Relaxed structures from a DFT study of these cases:
- an O vacancy with added 2 H near the interface of amorphous Al2O3 on amorphous InGaZnO4
- an O vacancy near the interface of amorphous Al2O3 on amorphous InGaZnO4

They can include metastable forms and reference structures, such as a clean host or a free molecule. Learned potentials proposed many of the starting structures, and made any amorphous part.

A periodic cell (Al52Ga20H2In20O157Zn20, charge +2), relaxed in r2SCAN:
271
Lattice="11 0 0 0 11 0 0 0 25.6374" pbc="T T T"
O 0.272 9.896 0.222
Ga 8.367 3.698 0.322
In 2.595 3.947 0.491
Zn 6.874 0.303 0.624
Zn 3.61 0.501 0.696
O 5.966 7.386 0.784
Ga 5.737 5.146 1.144
O 8.995 5.279 1.11
In 3.478 7.527 1.121
O 1.333 7.703 1.1
O 5.853 3.187 1.184
O 3.922 5.468 1.156
In 10.961 6.079 1.153
In 9.506 9.011 1.159
O 3.106 2.206 1.614
O 9.126 2.594 1.602
O 3.355 9.721 1.568
Zn 0.032 2.831 1.674
H 6.117 7.741 1.667
O 0.448 0.897 1.754
Zn 1.483 9.722 1.831
O 5.638 0.261 2.122
O 0.988 4.43 2.151
O 8.833 10.476 2.512
Ga 5.803 2.026 2.578
O 9.695 7.443 2.584
O 6.427 5.533 2.868
Zn 8.491 5.74 2.998
Ga 10.409 0.253 3.13
O 4.447 7.662 3.051
Ga 2.878 1.982 3.415
In 4.382 9.856 3.445
Zn 8.852 2.783 3.518
O 0.441 9.663 3.496
O 1.201 6.679 3.656
O 7.191 1.888 3.766
O 4.634 2.617 3.897
O 2.94 0.281 4.044
Ga 1.39 4.823 3.956
Ga 10.851 7.888 3.983
Zn 5.084 4.638 4.069
O 1.64 2.936 4.326
O 9.341 4.463 4.259
Zn 3.02 7.056 4.304
O 6.223 9.382 4.272
In 6.12 7.323 4.425
In 7.629 10.891 4.389
O 10.057 1.409 4.483
O 3.264 5.111 4.533
Zn 1.699 10.103 5.007
O 7.996 6.84 5.082
O 3.114 8.791 5.114
O 6.249 4.094 5.546
Ga 5.692 2.314 5.555
Zn 0.083 2.802 5.613
O 0.845 4.824 5.833
O 10.748 8.019 5.768
O 8.935 10.085 5.787
O 6.609 0.828 6.029
In 8.337 4.905 6.011
O 5.065 6.741 6.139
In 2.762 3.949 6.341
O 4.09 2.229 6.556
Zn 0.352 6.43 6.749
In 8.788 8.175 6.723
O 0.987 10.643 6.731
In 9.936 0.437 7.009
In 3.935 8.236 6.997
Zn 2.729 0.826 7.118
O 1.445 2.453 7.145
O 9.679 2.573 7.065
Zn 5.652 5.326 7.428
O 9.485 6.186 7.41
O 4.19 10.321 7.379
O 1.85 7.551 7.594
O 7.428 4.433 7.836
O 7.014 8.732 7.793
Ga 0.896 9.144 7.849
In 6.381 10.776 7.794
O 3.967 4.442 7.97
O 8.377 0.364 8.452
Ga 4.341 2.671 8.533
O 10.171 8.876 8.454
O 6.011 1.868 8.626
In 8.025 2.546 8.559
In 0.227 3.052 8.764
O 3.285 1.127 9.099
Zn 8.56 5.508 9.056
O 4.21 8.257 9.114
O 10.876 0.981 9.222
O 5.905 6.051 9.306
O 1.944 9.682 9.343
Ga 3.859 10.147 9.293
Zn 2.252 7.519 9.6
O 9.456 3.812 9.657
In 6.32 8.096 9.673
O 5.656 10.386 9.912
Zn 1.568 0.488 9.975
O 1.646 3.889 10.003
Ga 9.989 7.929 10.078
O 8.315 7.076 10.216
In 9.331 0.206 10.438
O 4.494 3.377 10.375
Ga 4.689 5.241 10.394
O 0.466 6.91 10.376
Zn 5.971 1.369 10.561
O 7.895 1.748 10.664
O 3.176 6.339 10.803
Ga 2.83 2.982 11.175
O 9.738 9.356 11.266
O 2.075 1.372 11.576
In 1.183 5.316 11.616
In 9.132 3.038 11.721
O 3.41 9.341 11.772
Zn 7.497 6.371 11.992
Ga 4.217 7.481 11.978
O 5.915 8.426 11.985
O 5.405 5.893 12.056
O 5.156 1.217 12.269
O 10.968 3.633 12.307
Zn 5.053 10.303 12.306
O 10.061 1 12.376
O 8.114 4.659 12.467
O 2.786 4.155 12.571
Ga 0.84 1.256 12.903
Ga 9.797 8.949 13.078
O 8.306 7.786 13.253
Ga 2.284 9.131 13.257
Zn 4.321 4.833 13.441
O 0.535 8.29 13.387
O 3.221 7.38 13.494
O 0.533 5.618 13.633
Ga 5.953 2.008 13.679
O 7.824 2.199 13.738
Ga 6.686 8.459 13.801
O 1.486 10.766 13.8
O 5.869 3.811 14.02
Al 0.021 3.998 14.103
Al 7.713 4.1 14.089
O 6.264 10.217 14.061
O 0.666 2.319 14.367
O 9.509 10.023 14.545
Al 0.627 7.006 14.623
In 9.329 1.135 14.8
O 9.382 3.83 14.882
O 7.427 5.618 15.062
O 3.066 9.27 15.079
O 5.702 7.638 15.235
O 4.095 5.714 15.317
Al 3.602 7.541 15.306
O 5.332 1.469 15.378
Al 1.879 10.482 15.54
O 10.189 7.294 15.59
O 1.945 6.79 15.732
Al 6.191 10.951 15.67
O 3.028 3.39 15.754
Al 5.785 5.745 15.836
O 0.656 4.255 15.981
Al 2.43 5.054 16.043
Al 8.635 6.535 16.03
Al 9.802 9.037 16.028
Al 1.351 2.51 16.068
O 7.836 0.346 16.227
O 2.201 0.998 16.285
O 8.157 8.295 16.329
O 0.443 9.722 16.343
Al 4.576 2.793 16.367
O 10.479 1.899 16.567
Al 9.76 3.603 16.696
O 5.701 4.148 16.773
O 5.516 9.787 16.8
Al 6.489 8.251 16.931
O 8.917 5.203 17.205
O 8.035 2.871 17.262
O 3.926 7.698 17.276
O 6.62 6.425 17.386
Al 7.236 4.395 17.623
Al 7.884 1.204 17.773
O 2.49 5.22 17.82
Al 4.16 9.343 17.833
O 2.718 10.219 17.754
O 4.264 1.98 17.893
O 1.52 2.606 18.044
Al 2.619 1.087 18.12
Al 0.974 9.632 18.051
Al 2.694 6.894 18.301
O 10.317 3.57 18.506
O 1.357 7.995 18.547
O 10.17 9.14 18.536
O 6.456 0.596 18.634
Al 10.855 1.823 18.627
Al 1.158 4.325 18.665
O 6.713 8.539 18.715
O 9.28 0.873 18.797
O 0.82 0.227 18.852
O 0.138 5.79 18.927
Al 7.196 6.835 19.15
Al 9.454 5.106 19.191
O 7.444 4.802 19.34
O 8.936 6.887 19.314
Al 10.687 7.493 19.259
Al 5.087 1.589 19.438
O 4.536 9.399 19.639
Al 9.477 10.339 19.642
Al 6.361 10.038 19.743
O 3.325 0.969 19.878
O 3.441 6.765 19.916
O 5.931 2.89 20.445
O 1.922 4.245 20.35
O 5.951 6.454 20.382
O 0.43 1.947 20.454
O 7.974 10.175 20.471
Al 0.937 0.226 20.73
Al 4.818 7.815 20.711
Al 6.159 4.696 20.788
O 5.573 0.424 20.871
O 9.745 4.778 20.926
O 2.074 9.795 20.889
Al 3.74 10.562 20.905
O 0.064 7.551 21.003
Al 2.929 5.528 21.065
O 10.405 10.385 21.111
Al 1.285 3.029 21.479
O 6.145 8.836 21.506
Al 6.601 1.737 21.758
O 4.382 4.716 21.755
Al 10.989 5.861 21.795
Al 1.637 8.192 21.771
O 3.604 8.133 22.038
O 1.755 6.294 22.14
Al 7.572 9.657 22.087
O 8.27 2.381 22.209
O 7.196 4.862 22.318
Al 8.912 4.19 22.373
O 2.673 2.49 22.534
O 0.971 0.497 22.559
O 0.352 3.971 22.62
O 3.846 10.951 22.722
Al 4.137 3.396 22.911
Al 10.602 10.253 22.887
O 7.047 0.166 22.992
O 5.601 2.401 23.098
O 9.714 5.959 23.102
O 8.962 9.081 23.069
Al 2.454 0.866 23.32
O 0.751 8.869 23.284
Al 4.165 8.068 23.663
Al 5.36 10.954 23.653
Al 8.671 1.707 23.823
Al 6.772 5.776 23.753
Al 9.122 7.423 23.837
O 5.394 6.814 23.971
O 9.943 0.497 24.193
O 9.31 3.52 24.208
Al 0.106 3.889 24.328
O 5.384 9.278 24.256
O 4.104 3.548 24.675
O 2.84 8.055 24.778
H 8.197 9.819 24.75
Al 6.552 8.081 24.874
O 2.169 0.51 24.984
Al 5.705 2.654 25.005
Al 1.022 8.386 25.002
O 5.172 0.874 25.158
O 7.493 1.962 25.161
O 6.749 4.655 25.153
O 1.012 5.117 25.188
O 10.199 7.652 25.247
O 0.578 2.538 25.346
Al 0.454 0.722 25.508
O 7.72 9.549 25.572

A periodic cell (Al52Ga20H2In20O157Zn20, charge +4), relaxed in HSE06:
271
Lattice="11 0 0 0 11 0 0 0 25.6374" pbc="T T T"
O 0.205 9.87 0.144
O 7.49 8.992 0.349
In 2.456 3.846 0.588
Zn 3.657 0.443 0.727
Ga 8.095 3.469 0.683
O 5.415 7.228 0.817
In 9.454 8.831 0.862
O 8.813 5.129 0.994
In 10.839 5.971 1.028
In 3.264 7.416 0.989
O 1.205 7.651 1.007
Ga 5.554 5.294 1.074
O 6.114 3.263 1.254
O 3.696 5.368 1.346
O 3.271 9.548 1.634
O 0.422 0.824 1.71
O 3.086 2.132 1.683
Zn 10.987 2.758 1.689
O 9.125 2.425 1.751
Zn 1.403 9.735 1.781
Zn 6.933 10.156 1.841
O 5.365 0.217 2.12
O 0.858 4.405 2.13
O 9.708 7.303 2.409
H 5.089 7.414 2.367
O 8.811 10.254 2.421
Ga 5.767 1.958 2.516
O 6.354 5.6 2.837
Zn 8.377 5.685 2.883
Ga 10.302 0.171 3.013
O 4.549 7.632 3.175
O 0.374 9.611 3.44
Ga 2.864 1.934 3.477
In 4.279 9.867 3.507
Zn 8.784 2.721 3.644
O 1.25 6.643 3.608
O 7.134 1.737 3.724
Ga 10.831 7.8 3.842
O 4.638 2.581 3.872
Ga 1.364 4.782 3.931
O 6.365 9.463 3.937
Zn 5.099 4.628 4.034
O 2.873 0.257 4.174
O 9.212 4.47 4.209
O 1.531 2.885 4.257
O 9.925 1.254 4.426
Zn 3.013 6.965 4.387
O 3.252 5.036 4.547
In 6.226 7.432 4.514
In 7.744 10.949 4.632
Zn 1.581 9.97 4.993
O 8.043 6.905 5.137
O 3.141 8.745 5.081
Ga 5.666 2.308 5.539
O 6.26 4.07 5.516
Zn 0.09 2.648 5.62
O 10.751 7.978 5.636
O 0.84 4.797 5.803
In 8.326 4.955 5.986
O 8.972 10.081 5.974
O 6.588 0.845 6.112
O 5.099 6.782 6.134
In 2.737 3.942 6.359
O 4.08 2.23 6.541
Zn 0.378 6.439 6.668
In 8.859 8.154 6.771
O 1.028 10.599 6.758
In 3.949 8.235 7.015
Zn 2.768 0.794 7.074
O 1.45 2.431 7.14
O 9.715 2.448 7.083
In 10.003 0.338 7.259
Zn 5.655 5.312 7.436
O 9.528 6.19 7.393
O 4.236 10.296 7.374
O 1.89 7.551 7.571
O 7.467 4.443 7.802
O 7.049 8.747 7.816
O 3.971 4.429 7.943
Ga 0.972 9.133 7.897
In 6.413 10.789 7.886
O 10.231 8.889 8.447
In 8.042 2.557 8.549
Ga 4.342 2.669 8.525
O 8.37 0.369 8.584
O 6.029 1.903 8.644
In 0.254 3.024 8.767
Zn 8.612 5.515 9.031
O 3.297 1.117 9.072
O 4.245 8.263 9.118
O 10.887 0.961 9.293
O 5.911 6.032 9.318
Ga 3.893 10.156 9.284
O 1.997 9.673 9.376
O 9.487 3.809 9.617
Zn 2.285 7.52 9.61
In 6.335 8.066 9.657
O 5.65 10.42 9.949
Zn 1.61 0.481 9.997
O 1.662 3.873 9.989
Ga 10.008 7.959 10.083
O 8.346 7.083 10.201
O 4.49 3.381 10.368
Ga 4.707 5.242 10.432
O 0.483 6.933 10.361
In 9.318 0.274 10.559
Zn 5.98 1.464 10.588
O 7.913 1.83 10.707
O 3.199 6.355 10.82
Ga 2.835 2.984 11.184
O 9.732 9.384 11.267
O 2.086 1.374 11.596
In 1.219 5.333 11.573
In 9.15 3.138 11.701
O 3.44 9.352 11.816
Zn 7.505 6.407 11.988
Ga 4.229 7.502 12.002
O 5.941 8.427 11.982
O 5.408 5.913 12.076
O 5.179 1.251 12.293
O 10.984 3.682 12.261
Zn 5.09 10.335 12.268
O 10.079 1.054 12.458
O 8.099 4.696 12.484
O 2.808 4.177 12.551
Ga 0.881 1.244 12.945
Ga 9.818 8.952 13.065
O 8.316 7.806 13.278
O 0.57 8.328 13.349
Ga 2.322 9.17 13.293
Zn 4.316 4.857 13.463
O 3.245 7.408 13.529
O 0.605 5.641 13.583
Ga 5.945 2.051 13.706
O 7.809 2.237 13.773
Ga 6.69 8.491 13.79
O 1.5 10.771 13.87
Al 0.081 4.027 14.045
O 5.868 3.852 14.062
Al 7.728 4.103 14.098
O 6.277 10.237 14.075
O 0.77 2.388 14.34
O 9.539 10.072 14.504
Al 0.682 7.029 14.555
In 9.327 1.186 14.776
O 9.443 3.863 14.822
O 7.455 5.579 15.143
O 3.076 9.281 15.131
Al 3.585 7.552 15.335
O 5.761 7.645 15.259
O 5.346 1.501 15.405
O 4.092 5.75 15.368
O 10.216 7.336 15.471
Al 1.879 10.473 15.615
O 1.931 6.822 15.74
Al 6.214 10.987 15.671
O 3.054 3.445 15.804
Al 5.786 5.771 15.848
O 0.677 4.297 15.94
Al 9.83 9.055 15.924
Al 1.404 2.549 16.046
Al 8.703 6.572 15.965
Al 2.405 5.097 16.074
O 7.862 0.397 16.214
O 2.208 1.015 16.301
O 8.229 8.313 16.345
Al 4.602 2.831 16.39
O 0.419 9.705 16.413
O 10.552 1.968 16.553
Al 9.893 3.706 16.622
O 5.732 4.181 16.81
O 5.552 9.809 16.808
Al 6.547 8.286 16.909
O 8.148 2.956 17.163
O 9.059 5.299 17.169
O 3.908 7.714 17.304
O 6.678 6.454 17.402
Al 7.355 4.484 17.471
Al 7.918 1.308 17.726
Al 4.164 9.372 17.794
O 2.683 10.19 17.753
O 4.247 1.981 17.89
O 2.363 5.309 17.857
O 1.581 2.654 18.047
Al 2.604 1.092 18.113
Al 0.938 9.625 18.125
Al 2.714 6.933 18.372
Al 10.9 1.894 18.54
O 10.452 3.711 18.474
O 6.492 0.707 18.612
O 1.309 7.958 18.701
O 6.786 8.591 18.705
O 10.201 9.193 18.733
O 0.841 0.291 18.814
O 9.312 0.993 18.758
Al 1.283 4.294 18.831
Al 7.269 6.91 19.098
O 7.587 4.741 19.227
Al 9.485 5.056 19.264
O 9.008 6.838 19.33
Al 5.071 1.646 19.413
Al 10.65 7.57 19.456
O 0.27 5.744 19.625
O 4.572 9.441 19.592
Al 6.388 10.12 19.692
Al 9.474 10.499 19.665
O 3.261 0.984 19.892
O 3.58 6.75 19.92
O 6.042 6.423 20.322
O 0.534 2.079 20.394
O 5.818 2.985 20.443
O 2.303 4.21 20.399
O 7.963 10.321 20.473
Al 6.413 4.669 20.56
Al 1.03 0.343 20.666
Al 4.915 7.856 20.653
O 5.521 0.487 20.813
O 2.085 9.835 20.862
Al 3.787 10.591 20.902
O 9.607 4.621 20.999
O 10.441 10.635 21.079
Al 3.044 5.636 21.18
O 10.816 7.737 21.243
Al 1.505 3.013 21.445
O 6.181 8.882 21.448
Al 0.086 5.643 21.546
Al 1.686 8.288 21.721
Al 6.452 1.738 21.817
O 1.713 6.465 21.948
O 3.646 8.178 21.972
Al 7.533 9.784 22.089
O 8.135 2.291 22.15
O 7.1 4.857 22.227
Al 8.682 4.013 22.309
O 4.34 5.019 22.356
O 1.053 0.586 22.525
O 2.759 2.41 22.54
O 0.687 4.118 22.517
O 3.9 10.902 22.747
Al 10.578 10.555 22.828
O 9.022 9.298 22.911
O 6.89 0.199 23
O 9.843 6.144 22.956
Al 10.105 7.923 22.981
O 5.546 2.562 23.111
Al 4.027 3.412 23.097
O 0.657 8.96 23.208
Al 2.525 0.819 23.366
Al 5.889 5.468 23.375
Al 4.165 8.247 23.608
Al 8.693 1.841 23.818
O 5.654 7.149 23.784
Al 5.343 0.014 23.851
O 9.474 3.536 23.853
H 9.973 5.976 23.898
O 9.979 0.648 24.159
Al 0.198 3.794 24.175
O 5.168 9.401 24.524
O 2.753 8.004 24.617
O 3.918 3.462 24.817
O 6.161 4.729 24.949
O 10.285 7.618 24.894
O 2.162 0.406 25
O 7.509 2.3 25.014
Al 5.696 2.762 25.024
Al 0.989 8.393 24.963
O 0.914 5.074 25.126
O 5.084 1.066 25.183
Al 6.198 8.149 25.218
O 0.618 2.518 25.323
Al 0.45 0.704 25.487

A periodic cell (Al52Ga20H2In20O157Zn20, charge +2), relaxed in HSE06:
271
Lattice="11 0 0 0 11 0 0 0 25.6374" pbc="T T T"
O 7.56 9.703 0.024
Ga 8.421 3.699 0.099
O 0.108 9.702 0.08
H 8.717 6.135 0.413
In 2.808 3.993 0.511
Zn 3.446 0.536 0.719
O 5.748 7.415 0.763
Zn 6.507 10.946 0.846
O 9.107 5.407 0.939
In 9.245 8.995 0.925
In 0.178 6.082 0.985
O 1.481 7.707 0.994
Ga 5.827 5.489 1.063
In 3.646 7.624 1.087
O 5.839 3.27 1.154
O 3.973 5.494 1.251
Zn 0.172 2.789 1.471
O 9.234 2.85 1.501
O 0.3 0.799 1.598
O 2.979 2.223 1.632
O 3.275 9.801 1.621
Zn 1.363 9.641 1.698
O 0.977 4.448 2.118
O 5.585 0.334 2.427
O 9.699 7.499 2.39
O 8.729 10.436 2.48
Ga 5.85 2.165 2.559
O 6.48 5.632 2.841
Ga 10.291 0.214 3.021
Zn 8.502 5.927 3.038
O 4.302 7.729 3.121
Zn 8.934 2.886 3.407
O 0.401 9.7 3.422
Ga 2.87 2.054 3.466
In 4.192 9.896 3.547
O 1.098 6.718 3.583
O 7.282 2.001 3.66
O 4.627 2.713 3.862
Zn 5.041 4.736 3.944
Ga 1.371 4.886 3.911
Ga 10.766 7.957 3.857
O 2.856 0.393 4.173
O 9.336 4.57 4.223
In 7.373 10.926 4.152
O 1.631 3.039 4.344
Zn 2.877 7.122 4.277
In 6.024 7.389 4.315
O 10.128 1.432 4.386
O 3.237 5.192 4.527
O 5.992 9.439 4.458
O 7.917 6.917 4.966
Zn 1.526 10.188 5.002
O 2.909 8.847 5.129
Ga 5.639 2.46 5.537
O 6.205 4.22 5.471
O 8.734 10.101 5.516
Zn 0.119 3.029 5.644
O 10.615 8.11 5.646
O 0.875 4.98 5.834
O 6.568 0.961 5.907
In 8.266 4.993 5.934
O 5.048 6.878 6.131
In 9.761 0.608 6.425
In 2.771 4.104 6.372
O 4.085 2.367 6.576
In 8.67 8.255 6.551
Zn 0.282 6.595 6.691
O 0.802 10.784 6.714
O 9.676 2.673 6.936
In 3.845 8.341 6.925
Zn 2.687 0.984 7.094
O 1.452 2.601 7.174
O 9.395 6.335 7.337
O 4.145 10.442 7.269
Zn 5.631 5.462 7.405
O 1.708 7.754 7.605
In 6.367 10.853 7.624
O 7.406 4.489 7.764
O 7.064 8.852 7.792
Ga 0.814 9.372 7.928
O 3.991 4.537 7.989
O 8.434 0.479 8.099
In 8.062 2.594 8.454
O 6.061 1.923 8.622
Ga 4.392 2.76 8.554
O 10.12 9.094 8.634
In 0.243 3.059 8.82
Zn 8.552 5.552 8.982
O 4.174 8.377 9.015
O 3.306 1.217 9.109
Ga 3.876 10.283 9.157
O 5.902 6.159 9.299
O 1.968 9.825 9.353
O 10.953 1.139 9.565
O 9.414 3.808 9.585
Zn 2.254 7.654 9.574
In 6.273 8.19 9.625
O 5.689 10.418 9.759
In 9.354 10.936 9.919
O 1.693 3.921 9.997
Ga 9.981 7.931 10.133
Zn 1.65 0.55 10.178
O 8.328 7.075 10.214
O 4.521 3.468 10.367
Ga 4.692 5.327 10.386
O 0.492 6.97 10.39
Zn 6.128 1.264 10.529
O 8.078 1.499 10.566
O 3.206 6.47 10.773
Ga 2.874 3.034 11.18
O 9.732 9.405 11.289
In 1.243 5.376 11.568
In 9.162 2.861 11.672
O 2.171 1.447 11.761
Zn 7.527 6.273 11.94
O 3.356 9.393 11.9
O 5.427 5.964 12.049
Ga 4.199 7.553 12.006
O 5.864 8.516 11.951
O 10.915 3.755 12.132
O 5.266 1.241 12.232
O 8.108 4.523 12.409
Zn 4.984 10.36 12.411
O 2.845 4.28 12.498
O 10.139 1.205 12.848
Ga 0.965 1.326 13.134
Ga 9.768 8.926 13.069
O 8.274 7.747 13.206
Zn 4.333 4.929 13.442
O 0.528 8.28 13.423
Ga 2.253 9.151 13.365
O 3.244 7.365 13.547
Ga 5.923 2.066 13.695
O 0.652 5.581 13.664
Ga 6.659 8.432 13.749
O 7.77 2.218 13.842
Al 10.975 4.004 13.87
O 5.847 3.867 14.044
O 1.459 10.773 13.984
Al 7.748 4.069 14.074
O 6.229 10.178 14.082
O 1.003 2.673 14.374
Al 0.664 6.971 14.632
O 9.47 9.933 14.561
In 9.284 1.066 14.793
O 9.483 3.914 14.851
O 7.454 5.552 15.095
O 3.046 9.236 15.148
O 5.741 7.597 15.239
O 5.296 1.448 15.367
O 4.095 5.707 15.396
Al 3.61 7.517 15.351
O 10.192 7.21 15.551
Al 1.868 10.416 15.719
Al 6.175 10.933 15.668
Al 5.801 5.67 15.835
O 1.938 6.779 15.8
O 3.031 3.416 15.921
Al 8.666 6.456 16.049
Al 9.802 8.934 15.974
Al 1.361 2.543 16.137
O 7.819 0.306 16.224
Al 2.457 5.075 16.171
O 2.172 0.989 16.343
O 10.512 1.902 16.437
Al 4.574 2.746 16.409
O 8.203 8.204 16.402
O 0.676 4.291 16.504
O 0.395 9.604 16.466
Al 9.833 3.596 16.681
O 5.72 4.078 16.795
O 5.541 9.753 16.812
Al 6.508 8.2 16.929
O 8.087 2.822 17.218
O 8.945 5.155 17.243
O 3.913 7.708 17.293
O 6.604 6.362 17.4
Al 7.273 4.326 17.594
O 2.666 10.123 17.739
Al 7.917 1.168 17.756
Al 4.181 9.344 17.84
O 4.268 1.864 17.895
O 2.51 5.274 17.951
O 1.516 2.524 18.145
Al 2.597 1.023 18.153
Al 0.916 9.509 18.179
Al 2.728 6.94 18.373
Al 1.094 4.296 18.515
O 10.289 3.519 18.577
O 6.51 0.552 18.652
Al 10.893 1.8 18.738
O 6.727 8.469 18.734
O 9.331 0.845 18.764
O 1.306 7.894 18.819
O 10.166 9.043 18.754
O 0.833 0.156 18.898
Al 7.181 6.754 19.135
O 7.431 4.675 19.331
Al 9.354 4.956 19.323
O 8.901 6.75 19.343
Al 5.102 1.495 19.417
O 0.13 5.694 19.38
Al 10.546 7.442 19.545
O 4.58 9.388 19.625
Al 9.508 10.365 19.692
Al 6.421 9.979 19.778
O 3.33 0.907 19.898
O 3.657 6.745 19.86
O 1.892 4.215 20.338
O 5.904 2.797 20.406
O 0.468 1.888 20.513
O 6.055 6.372 20.454
O 8.016 10.242 20.524
Al 4.962 7.782 20.683
Al 1.018 0.166 20.75
Al 6.127 4.588 20.773
O 5.587 0.353 20.874
Al 3.047 5.467 20.898
O 2.175 9.736 20.891
Al 3.829 10.532 20.936
O 9.645 4.583 21.063
O 10.495 10.319 21.101
Al 0.279 5.48 21.283
O 10.57 7.205 21.423
O 6.252 8.832 21.426
Al 1.4 2.947 21.49
Al 6.589 1.683 21.696
O 4.367 4.582 21.666
O 1.841 6.417 21.751
Al 1.977 8.222 21.868
O 3.808 8.11 22.049
Al 7.651 9.6 22.125
O 8.231 2.252 22.217
Al 8.711 4.08 22.447
O 6.934 4.511 22.367
O 1.003 0.465 22.55
O 2.718 2.405 22.581
O 0.61 4.113 22.552
O 3.86 10.891 22.748
Al 4.209 3.292 22.88
Al 10.639 10.221 22.866
O 7.128 0.104 23.043
O 9.097 9.025 22.964
O 5.502 2.067 23.076
Al 9.831 7.386 23.093
O 8.658 6.096 23.165
O 0.902 8.889 23.165
Al 2.462 0.775 23.353
Al 7.023 5.769 23.635
Al 5.374 0.097 23.7
Al 8.416 1.3 23.73
Al 4.43 8.111 23.666
O 5.936 7.108 23.793
O 9.908 0.414 24.1
O 9.44 3.743 24.102
Al 0.227 3.808 24.229
O 5.395 9.42 24.342
O 4.256 3.592 24.61
O 2.995 7.938 24.646
O 10.717 7.195 24.662
Al 1.157 8.261 24.864
O 2.088 0.326 24.976
O 7.497 2.132 25.002
Al 5.735 2.631 25.097
Al 6.608 8.276 25.15
O 0.532 2.377 25.162
O 1.219 4.911 25.165
O 6.895 4.87 25.198
O 5.14 0.9 25.305
Al 0.327 0.598 25.395
H 8.168 7.477 25.433
